Relaxed structures from a DFT study of an interstitial N2 molecule in amorphous InGaZnO4 (cooled at 3 K/ps)

They can include metastable forms and reference structures, such as a clean host or a free molecule. Learned potentials proposed many of the starting structures, and made any amorphous part.

A periodic cell (Ga24In24N2O96Zn24), relaxed in r2SCAN:
170
Lattice="12.9457 0 0 0 12.9457 0 0 0 12.9457" pbc="T T T"
Zn 3.494 4.842 0.035
Zn 3.386 7.891 0
O 2.302 6.272 0.076
In 11.186 8.332 0.109
O 5.521 1.146 0.244
Zn 1.016 2.389 0.233
O 5.242 7.757 0.309
O 12.463 6.601 0.51
Ga 4.7 12.413 0.688
O 5.187 4.249 0.795
O 9.548 7.307 0.772
In 2.293 10.405 0.798
Ga 9.817 0.548 0.871
Ga 12.05 4.805 0.945
Zn 12.385 11.435 0.976
O 7.666 9.851 1.29
Zn 7.142 2.288 1.371
In 6.349 5.841 1.411
O 12.326 9.49 1.366
In 4.233 2.383 1.542
Ga 9.504 3.699 1.574
Zn 5.808 9.259 1.559
O 4.387 10.717 1.57
O 10.919 12.366 1.776
In 1.204 6.787 1.934
Ga 8.668 8.437 1.884
O 2.442 8.56 1.938
O 1.19 11.636 2.026
O 0.898 1.883 2.06
O 9.138 1.882 2.121
O 7.883 4.403 2.064
O 3.83 0.389 2.151
O 0.603 4.82 2.16
N 7.049 12.257 2.224
O 7.136 7.529 2.32
O 10.994 4.28 2.401
Zn 1.962 0.414 2.614
N 8.06 12.29 2.64
O 5.99 2.227 2.87
Ga 1.233 3.373 3.053
O 3.112 3.427 3.077
O 3.049 6.239 3.052
Ga 11.881 9.119 3.09
O 9.949 9.018 3.173
O 12.808 7.574 3.408
O 5.713 5.579 3.528
Ga 3.318 8.019 3.502
O 4.964 8.823 3.496
Zn 4.506 10.811 3.575
Zn 11.031 12.105 3.628
Ga 3.996 4.872 3.823
Zn 1.064 11.24 3.993
Ga 5.746 0.887 4.073
In 7.673 4.634 4.112
O 12.206 10.615 4.098
Zn 9.271 1.636 4.229
Zn 11.401 4.29 4.288
In 6.536 7.596 4.331
O 8.461 6.535 4.531
O 5.706 12.022 4.451
O 1.355 0.205 4.594
O 0.151 3.314 4.573
O 2.89 10.869 4.727
O 9.483 3.513 4.837
Ga 9.316 9.622 4.818
O 11.049 0.687 4.954
O 7.498 1.014 5.016
O 4.261 1.372 5.043
O 7.496 9.437 5.026
O 9.453 11.473 4.96
O 2.382 7.937 5.053
In 0.405 7.03 5.32
O 11.408 5.914 5.401
Zn 7.387 11.878 5.465
In 0.172 1.576 5.643
O 3.951 4.455 5.63
O 6.797 4.101 5.832
Ga 9.771 6.713 5.793
In 3.092 12.759 5.885
O 10.032 8.529 6.114
Ga 3.83 2.726 6.234
O 6.006 7.328 6.31
Ga 10.433 12.392 6.281
Zn 6.834 2.247 6.394
In 2.179 9.552 6.353
O 0.268 8.725 6.501
Ga 9.422 3.785 6.712
O 2.246 1.911 6.761
O 0.882 5.669 6.832
In 5.509 5.375 6.857
O 9.154 5.566 7.143
In 7.078 9.07 7.081
O 11.471 11.153 7.116
O 11.189 3.525 7.208
O 1.849 11.473 7.176
O 7.671 11.308 7.283
Zn 11.98 5.287 7.361
O 5.212 2.463 7.485
O 9.91 0.534 7.637
O 8.282 2.676 7.619
In 11.533 9.069 7.617
O 12.824 1.033 7.69
O 4.363 12.713 7.686
O 3.06 8.416 7.878
O 3.858 5.517 8.241
In 2.082 6.562 8.175
O 11.454 6.993 8.18
O 5.559 9.838 8.212
Zn 11.126 1.937 8.316
Zn 6.071 11.713 8.275
In 0.026 11.897 8.354
O 8.008 8.062 8.604
Zn 3.079 11.691 8.723
In 1.607 1.756 8.787
O 6.447 5.288 8.814
Ga 4.973 1.353 8.992
In 8.38 6.012 9.036
Ga 4.363 8.833 9.095
Ga 7.732 2.795 9.336
O 0.211 10.007 9.288
In 9.28 12.429 9.271
O 10.455 9.278 9.437
O 1.591 12.631 9.642
Ga 4.881 5.683 9.727
O 3.405 1.704 9.802
O 1.352 3.522 9.869
O 5.755 12.787 9.901
Ga 11.246 7.114 9.976
Ga 8.689 9.088 9.973
O 3.52 10.265 9.993
O 11.345 12.352 9.976
O 8.719 4.157 10.077
O 1.916 7.27 10.078
O 8.585 1.277 10.212
O 6.136 2.461 10.166
O 11.403 2.564 10.162
O 8.286 10.947 10.206
O 5.051 7.505 10.271
Zn 1.686 9.25 10.306
O 12.305 5.591 10.424
O 9.522 6.881 10.604
Ga 12.679 3.814 10.684
In 11.704 10.386 10.833
Zn 3.062 3.156 10.956
Zn 4.684 11.408 11.025
O 4.437 4.637 11.139
Zn 11.844 0.81 11.243
O 12.199 8.182 11.213
In 9.637 2.88 11.485
O 7.566 8.809 11.456
Ga 1.56 12.554 11.521
In 6.894 0.754 11.599
In 0.746 6.652 11.648
O 0.729 1.203 11.706
Ga 6.282 7.582 11.715
Zn 6.197 3.911 11.862
O 0.253 11.354 12.136
O 7.026 5.913 12.214
O 2.084 9.043 12.205
Zn 9.021 6.036 12.306
O 10.216 10.071 12.29
In 8.115 10.737 12.4
O 5.993 11.592 12.376
O 3.147 12.044 12.371
O 7.681 2.751 12.521
O 12.898 3.889 12.521
O 10.765 1.567 12.657
O 8.468 12.78 12.796
O 2.887 2.974 12.903
O 10.079 4.46 12.902

A periodic cell (Ga24In24N2O96Zn24), relaxed in HSE06:
170
Lattice="12.9457 0 0 0 12.9457 0 0 0 12.9457" pbc="T T T"
Zn 3.503 4.845 0.014
Zn 3.375 7.885 0.018
O 2.294 6.268 0.078
In 11.187 8.337 0.104
O 5.519 1.148 0.228
Zn 1.028 2.4 0.234
O 5.24 7.778 0.3
O 12.472 6.602 0.517
Ga 4.691 12.422 0.675
O 5.19 4.261 0.795
O 9.554 7.324 0.757
In 2.318 10.408 0.812
Ga 9.812 0.543 0.865
Ga 12.058 4.81 0.955
Zn 12.385 11.421 0.982
O 7.665 9.831 1.263
Zn 7.144 2.269 1.371
In 6.371 5.824 1.419
O 12.299 9.482 1.373
In 4.233 2.387 1.532
Zn 5.801 9.264 1.55
Ga 9.503 3.695 1.576
O 4.384 10.73 1.574
O 10.923 12.38 1.776
In 1.206 6.783 1.945
Ga 8.668 8.433 1.88
O 2.443 8.55 1.943
O 1.197 11.619 2.024
O 3.801 0.406 2.104
O 0.905 1.897 2.062
O 9.136 1.88 2.115
O 7.89 4.395 2.091
O 0.6 4.826 2.179
N 7.079 12.242 2.201
O 7.148 7.51 2.321
O 10.994 4.279 2.395
Zn 1.946 0.412 2.604
N 8.074 12.251 2.638
O 5.972 2.202 2.853
Ga 1.24 3.377 3.059
O 3.117 3.439 3.068
O 3.036 6.242 3.088
Ga 11.872 9.111 3.094
O 9.941 9.012 3.176
O 12.819 7.58 3.418
O 5.716 5.577 3.525
Ga 3.315 8.02 3.51
O 4.963 8.817 3.489
Zn 4.503 10.804 3.588
Zn 11.023 12.096 3.63
Ga 4.001 4.872 3.827
Zn 1.066 11.238 3.993
Ga 5.751 0.886 4.077
In 7.685 4.65 4.128
O 12.207 10.61 4.086
Zn 9.27 1.643 4.235
Zn 11.414 4.296 4.282
In 6.538 7.595 4.32
O 5.728 12.021 4.411
O 8.464 6.535 4.546
O 1.351 0.201 4.596
O 0.152 3.29 4.573
O 2.892 10.878 4.75
O 9.483 3.518 4.848
Ga 9.316 9.611 4.825
O 11.043 0.674 4.967
O 7.494 1.024 5.014
O 4.259 1.348 5.045
O 7.505 9.404 5.027
O 9.458 11.459 4.973
O 2.37 7.975 5.052
In 0.407 7.062 5.332
O 11.42 5.919 5.399
Zn 7.385 11.875 5.449
In 0.168 1.558 5.633
O 3.967 4.436 5.629
O 6.796 4.12 5.834
Ga 9.783 6.715 5.794
In 3.076 12.759 5.894
O 10.063 8.524 6.102
Ga 3.841 2.707 6.231
O 5.989 7.328 6.285
Ga 10.431 12.383 6.295
Zn 6.853 2.268 6.396
In 2.173 9.561 6.368
O 0.265 8.747 6.51
Ga 9.438 3.794 6.719
O 2.251 1.904 6.755
In 5.502 5.389 6.849
O 0.895 5.712 6.836
O 9.175 5.572 7.149
In 7.051 9.065 7.071
O 11.474 11.154 7.133
O 11.195 3.536 7.221
O 7.621 11.269 7.245
O 1.833 11.475 7.178
Zn 11.996 5.299 7.353
O 5.219 2.432 7.474
O 8.299 2.685 7.623
In 11.53 9.071 7.623
O 9.911 0.515 7.657
O 12.83 1.032 7.674
O 4.347 12.696 7.68
O 3.051 8.426 7.886
O 3.862 5.541 8.238
In 2.09 6.577 8.187
O 11.478 7.003 8.19
O 5.559 9.81 8.235
Zn 11.138 1.941 8.312
Zn 6.05 11.693 8.264
In 0.023 11.899 8.361
O 8.025 8.069 8.571
Zn 3.059 11.695 8.725
In 1.61 1.754 8.769
O 6.445 5.319 8.797
Ga 4.977 1.342 8.986
In 8.377 6.016 9.024
Ga 4.35 8.831 9.11
Ga 7.737 2.785 9.336
O 0.208 10.025 9.309
In 9.316 12.457 9.321
O 10.458 9.28 9.438
O 1.577 12.647 9.644
Ga 4.887 5.69 9.722
O 3.404 1.704 9.771
O 1.337 3.488 9.873
Ga 8.683 9.108 9.938
O 5.755 12.782 9.892
Ga 11.251 7.101 9.98
O 3.515 10.269 9.992
O 11.355 12.359 9.992
O 8.697 4.158 10.08
O 1.904 7.276 10.085
O 8.582 1.28 10.225
O 6.141 2.445 10.151
O 11.392 2.575 10.169
O 8.307 10.962 10.197
O 5.047 7.503 10.279
Zn 1.682 9.258 10.327
O 12.325 5.589 10.436
O 9.528 6.85 10.582
Ga 12.677 3.809 10.694
In 11.697 10.388 10.833
Zn 3.067 3.139 10.945
Zn 4.679 11.419 11.024
O 4.444 4.631 11.121
O 12.191 8.172 11.219
Zn 11.849 0.832 11.257
O 7.564 8.816 11.418
In 9.623 2.892 11.488
Ga 1.545 12.542 11.524
In 6.888 0.749 11.599
O 0.729 1.187 11.738
In 0.744 6.658 11.655
Ga 6.284 7.594 11.72
Zn 6.198 3.912 11.867
O 0.233 11.355 12.131
O 7.024 5.931 12.232
O 2.098 9.066 12.223
Zn 9.022 6.042 12.299
O 10.219 10.073 12.284
In 8.119 10.728 12.388
O 5.989 11.596 12.375
O 3.138 12.04 12.364
O 7.674 2.746 12.52
O 12.882 3.883 12.531
O 10.733 1.57 12.646
O 8.464 12.767 12.789
O 2.898 2.982 12.894
O 10.059 4.455 12.905
